Relaxed structures from a DFT study of one Sr atom on free-standing monolayer 1H-WS2 with one S vacancy in the upper face

They can include metastable forms and reference structures, such as a clean host or a free molecule. Learned potentials proposed many of the starting structures, and made any amorphous part.

A slab (S53SrW27), relaxed in r2SCAN+rVV10:
81
Lattice="14.2655 8.2362 0 -14.2655 8.2362 0 0 0 17" pbc="T T F"
S -0.001 0 6.339
S -1.596 2.78 6.429
S 1.594 2.78 6.43
S -11.061 8.228 6.43
S 11.059 8.228 6.429
S -1.611 13.7 6.428
S 1.61 13.7 6.428
S -4.761 2.748 6.51
S 4.759 2.748 6.51
S -9.492 5.479 6.497
S -6.334 5.49 6.524
S -3.175 5.494 6.517
S -0.001 5.513 6.497
S 3.174 5.494 6.517
S 6.332 5.49 6.524
S 9.49 5.479 6.496
S -7.921 8.238 6.517
S -4.756 8.236 6.532
S -1.589 8.242 6.524
S 1.587 8.242 6.524
S 4.754 8.236 6.532
S 7.919 8.238 6.516
S -6.345 10.975 6.524
S -3.172 10.975 6.516
S -0.001 10.976 6.509
S 3.17 10.976 6.516
S 6.343 10.976 6.524
W -1.56 0.899 7.911
W 1.557 0.899 7.912
W -0.001 14.672 7.91
W -0.001 3.644 8.012
W -11.11 6.414 8.011
W 11.109 6.414 8.011
W -3.16 3.646 8.059
W 3.159 3.646 8.059
W -6.337 3.658 8.084
W 6.335 3.658 8.084
W -7.928 6.406 8.077
W -4.752 6.402 8.091
W -1.585 6.404 8.077
W 1.584 6.403 8.077
W 4.751 6.402 8.091
W 7.927 6.406 8.076
W -9.529 9.149 8.059
W -6.346 9.15 8.091
W 6.344 9.15 8.091
W 9.527 9.149 8.058
W -3.17 9.156 8.091
W -0.001 9.156 8.084
W 3.168 9.156 8.091
W -4.754 11.898 8.076
W -1.579 11.913 8.058
W 1.577 11.913 8.058
W 4.753 11.898 8.076
S -4.737 2.734 9.631
S -1.531 2.654 9.573
S 1.529 2.654 9.573
S 4.735 2.734 9.631
S -9.542 5.508 9.614
S -6.345 5.489 9.648
S -3.158 5.468 9.639
S -0.001 5.455 9.614
S 3.156 5.468 9.64
S 6.344 5.489 9.648
S 9.541 5.509 9.613
S -11.202 8.234 9.573
S -7.953 8.236 9.639
S -1.582 8.233 9.648
S 1.581 8.233 9.648
S 7.951 8.236 9.639
S 11.2 8.234 9.572
S -6.34 10.986 9.648
S -3.158 11.005 9.639
S -0.001 11.004 9.63
S 3.156 11.005 9.639
S 6.338 10.986 9.648
S -1.535 13.819 9.572
S 1.533 13.819 9.572
S -4.756 8.236 9.654
S 4.754 8.236 9.654
Sr -0.007 16.465 10.661

A slab (S53SrW27), relaxed in r2SCAN+rVV10:
81
Lattice="14.2655 8.2362 0 -14.2655 8.2362 0 0 0 17" pbc="T T F"
S -0.016 0.034 6.317
S -1.608 2.828 6.404
S 11.026 8.245 6.401
S -11.053 8.255 6.419
S 1.604 13.717 6.423
S 1.581 2.742 6.459
S -4.773 2.777 6.478
S 4.751 2.765 6.517
S -9.469 5.488 6.47
S -6.326 5.52 6.503
S -3.174 5.533 6.5
S 0.001 5.524 6.495
S 3.163 5.489 6.524
S 6.327 5.502 6.524
S 9.497 5.503 6.492
S 4.743 8.24 6.527
S -7.911 8.267 6.509
S -4.745 8.276 6.527
S -1.582 8.273 6.525
S 1.582 8.256 6.528
S 7.903 8.251 6.5
S -6.34 11.005 6.526
S -3.153 11.021 6.524
S -0.001 11.009 6.519
S 3.166 10.988 6.51
S 6.339 10.987 6.503
S -1.564 13.766 6.46
W -1.609 0.943 7.86
W -12.699 9.023 7.931
W 0.115 14.765 7.935
W -3.176 3.678 8.032
W -0.028 3.652 8.005
W -11.078 6.419 7.996
W 11.102 6.466 8.003
W 9.508 9.179 8.032
W 3.148 3.642 8.068
W -6.341 3.682 8.059
W 6.334 3.674 8.088
W -7.918 6.427 8.059
W -4.749 6.434 8.077
W -1.584 6.426 8.071
W 1.579 6.413 8.081
W 4.743 6.41 8.092
W 7.925 6.426 8.069
W -9.523 9.159 8.06
W -6.338 9.176 8.088
W -3.16 9.192 8.092
W 0.003 9.182 8.09
W 3.166 9.17 8.088
W 6.337 9.164 8.077
W -4.746 11.929 8.08
W 1.589 11.939 8.062
W 4.759 11.912 8.059
W -1.562 11.959 8.069
S -1.568 2.674 9.549
S 1.509 2.613 9.561
S 4.733 2.743 9.636
S -4.749 2.762 9.606
S -9.517 5.516 9.601
S -6.34 5.51 9.628
S -3.162 5.491 9.625
S -0.008 5.462 9.611
S 3.148 5.47 9.644
S 6.344 5.508 9.647
S 9.547 5.543 9.61
S -11.171 8.204 9.586
S -7.94 8.25 9.633
S 1.582 8.249 9.65
S 4.753 8.249 9.648
S -4.748 8.263 9.648
S -1.579 8.255 9.648
S 7.945 8.26 9.624
S 11.18 8.285 9.55
S -6.335 11.009 9.648
S -3.146 11.044 9.644
S 0.008 11.036 9.638
S 3.168 11.022 9.633
S 6.341 11.003 9.628
S 1.592 13.847 9.586
S -1.494 13.896 9.562
Sr -0.207 0.148 10.683

A slab (S53SrW27), relaxed in r2SCAN+rVV10:
81
Lattice="14.2655 8.2362 0 -14.2655 8.2362 0 0 0 17" pbc="T T F"
Sr -0.002 14.56 5.861
S -0.003 0.027 7.827
S -1.607 2.771 7.933
S 1.6 2.77 7.934
S -0.003 10.95 7.945
S -1.675 13.661 7.894
S 1.671 13.659 7.893
S -4.756 2.747 8.005
S 4.751 2.746 8.005
S -9.486 5.491 7.983
S -6.338 5.488 8.015
S -3.184 5.492 8.001
S -0.003 5.525 7.964
S 3.178 5.491 8.002
S 6.332 5.487 8.015
S 9.482 5.491 7.984
S -7.938 8.237 8.005
S -4.776 8.228 8.013
S -1.603 8.232 7.987
S 1.598 8.231 7.987
S 4.77 8.227 8.013
S 7.932 8.237 8.004
S -11.132 8.267 7.955
S 11.125 8.267 7.954
S -6.359 10.976 8.01
S -3.204 10.954 7.979
S 3.198 10.953 7.979
S 6.353 10.976 8.01
W 0 14.615 9.325
W -1.442 0.976 9.467
W 1.434 0.974 9.469
W -0.003 3.679 9.501
W -9.545 9.15 9.546
W -0.003 9.147 9.533
W 9.539 9.15 9.546
W -1.586 11.881 9.501
W 1.581 11.88 9.501
W -3.146 14.648 9.494
W 3.141 14.646 9.494
W -6.334 3.658 9.575
W -3.157 3.653 9.553
W 3.15 3.653 9.553
W 6.328 3.658 9.576
W -7.932 6.408 9.567
W -4.758 6.402 9.577
W -1.588 6.407 9.55
W 1.583 6.407 9.55
W 4.752 6.401 9.577
W 7.927 6.408 9.567
W -6.358 9.149 9.576
W -3.18 9.149 9.56
W 3.175 9.148 9.56
W 6.353 9.148 9.576
W -4.759 11.899 9.552
W 4.754 11.899 9.552
S -11.246 8.25 11.044
S 11.24 8.251 11.044
S -1.508 13.792 11.008
S 1.505 13.791 11.01
S -1.511 2.706 11.098
S 1.505 2.705 11.098
S 4.724 2.728 11.124
S -6.348 5.489 11.139
S -3.156 5.478 11.126
S -0.003 5.483 11.1
S 3.15 5.477 11.127
S 6.342 5.489 11.139
S -7.969 8.237 11.13
S -4.762 8.239 11.136
S -1.582 8.24 11.112
S 1.576 8.239 11.112
S 4.756 8.238 11.136
S 7.963 8.238 11.13
S -6.34 10.987 11.132
S -3.154 11.002 11.105
S -0.003 10.997 11.078
S 3.149 11.001 11.105
S 6.335 10.987 11.132
S 9.536 10.965 11.124
S -4.712 13.748 11.097
S 4.707 13.748 11.097

A slab (S53SrW27), relaxed in r2SCAN+rVV10:
81
Lattice="14.2655 8.2362 0 -14.2655 8.2362 0 0 0 17" pbc="T T F"
Sr 12.614 7.289 5.898
S -14.192 8.251 7.774
S -1.607 13.593 7.84
S 1.61 13.677 7.843
S -1.594 2.774 7.881
S 1.615 2.78 7.893
S -9.506 5.492 7.942
S 0.003 5.533 7.927
S 9.485 5.476 7.917
S -11.111 8.268 7.917
S 11.095 8.297 7.922
S -3.197 10.934 7.939
S 0.007 10.932 7.923
S 3.186 10.965 7.943
S 4.756 2.745 7.966
S -4.764 2.759 7.965
S -6.347 5.49 7.978
S -3.183 5.49 7.966
S 3.183 5.497 7.963
S 6.333 5.488 7.97
S -7.939 8.234 7.968
S -4.776 8.22 7.977
S -1.598 8.228 7.957
S 1.599 8.235 7.957
S 4.765 8.236 7.975
S 7.924 8.244 7.959
S -6.359 10.966 7.966
S 6.346 10.981 7.972
W -0.028 14.629 9.295
W -1.388 0.989 9.418
W 1.461 0.978 9.424
W -3.128 14.606 9.424
W 3.121 14.645 9.449
W -3.152 3.646 9.511
W -6.338 3.661 9.538
W 0.002 3.684 9.456
W 3.161 3.66 9.515
W 6.334 3.658 9.532
W -7.944 6.407 9.529
W -4.761 6.397 9.541
W -1.586 6.403 9.516
W 1.589 6.409 9.516
W 4.757 6.407 9.537
W 7.937 6.409 9.512
W -6.358 9.143 9.538
W -3.181 9.139 9.526
W 0.001 9.139 9.511
W -9.538 9.152 9.513
W 3.174 9.157 9.527
W 6.351 9.151 9.536
W 9.522 9.164 9.508
W -4.756 11.891 9.502
W -1.586 11.858 9.471
W 1.577 11.895 9.466
W 4.746 11.902 9.515
S -11.242 8.249 11.006
S 11.263 8.237 10.96
S 0.002 10.99 11.05
S -4.698 13.746 11.036
S -1.52 13.779 10.974
S 1.485 13.806 10.971
S -4.729 2.73 11.087
S -1.496 2.697 11.055
S 1.515 2.713 11.053
S 4.733 2.734 11.087
S -6.356 5.489 11.102
S -3.156 5.468 11.087
S 0.002 5.479 11.063
S 3.161 5.481 11.09
S 6.356 5.494 11.09
S -7.967 8.234 11.095
S -4.764 8.231 11.101
S -1.585 8.231 11.084
S 1.585 8.237 11.084
S 4.759 8.242 11.098
S 7.965 8.234 11.087
S -6.335 10.987 11.088
S -3.162 10.993 11.07
S 3.146 11.01 11.071
S 6.331 10.989 11.094
S 4.692 13.75 11.056

A slab (S53SrW27), relaxed in r2SCAN+rVV10:
81
Lattice="14.2655 8.2362 0 -14.2655 8.2362 0 0 0 17" pbc="T T F"
Sr 0.004 1.902 5.898
S -1.692 2.829 7.839
S 11.038 8.238 7.843
S -0.026 16.4 7.774
S 1.637 2.713 7.922
S -3.199 5.536 7.939
S -0.002 5.518 7.917
S -11.068 8.228 7.881
S 7.902 8.229 7.943
S 9.462 10.998 7.923
S -4.758 13.721 7.942
S -1.551 13.722 7.917
S 1.599 13.682 7.893
S 4.789 13.701 7.927
S -6.343 5.504 7.956
S 3.176 5.486 7.959
S 6.336 5.484 7.972
S -7.921 8.246 7.966
S 1.585 8.241 7.969
S 4.749 8.226 7.975
S -4.76 8.26 7.977
S -1.591 8.258 7.966
S -9.495 10.98 7.965
S -6.339 10.986 7.978
S -3.166 10.993 7.968
S -0.001 10.979 7.966
S 3.168 10.965 7.963
S 6.33 10.968 7.957
W -1.584 0.945 9.295
W -0.053 3.64 9.424
W 11.122 6.445 9.449
W -12.717 8.941 9.418
W 0.115 14.717 9.424
W 3.174 3.642 9.507
W -3.205 3.679 9.471
W -7.929 6.406 9.516
W -4.762 6.42 9.526
W -1.59 6.408 9.502
W 1.581 6.393 9.511
W 4.748 6.395 9.535
W 7.933 6.409 9.515
W -9.533 9.141 9.511
W 3.169 9.147 9.537
W 6.341 9.144 9.527
W -6.347 9.159 9.541
W -3.17 9.169 9.538
W 0 9.156 9.532
W 9.511 9.157 9.466
W -7.927 11.893 9.537
W -4.746 11.91 9.529
W -1.572 11.919 9.513
W 1.587 11.903 9.515
W 4.754 11.89 9.516
W 7.912 11.901 9.511
W 3.188 14.627 9.456
S 1.5 2.598 10.96
S -1.574 2.662 10.974
S -0.013 5.43 11.036
S 11.212 8.282 10.971
S 9.515 10.974 11.05
S -1.502 13.846 11.006
S 4.727 2.728 11.086
S -6.347 5.491 11.084
S -3.166 5.477 11.07
S 3.147 5.456 11.086
S 6.35 5.493 11.093
S 9.561 5.532 11.056
S -11.183 8.182 11.055
S -7.953 8.234 11.087
S -4.756 8.245 11.101
S -1.584 8.227 11.088
S 1.578 8.219 11.09
S 4.757 8.228 11.098
S 7.961 8.241 11.071
S -6.335 10.995 11.102
S -3.152 11.017 11.095
S 0 11.004 11.087
S 3.165 10.992 11.09
S 6.34 10.98 11.084
S 4.742 13.729 11.063
S 1.591 13.802 11.053
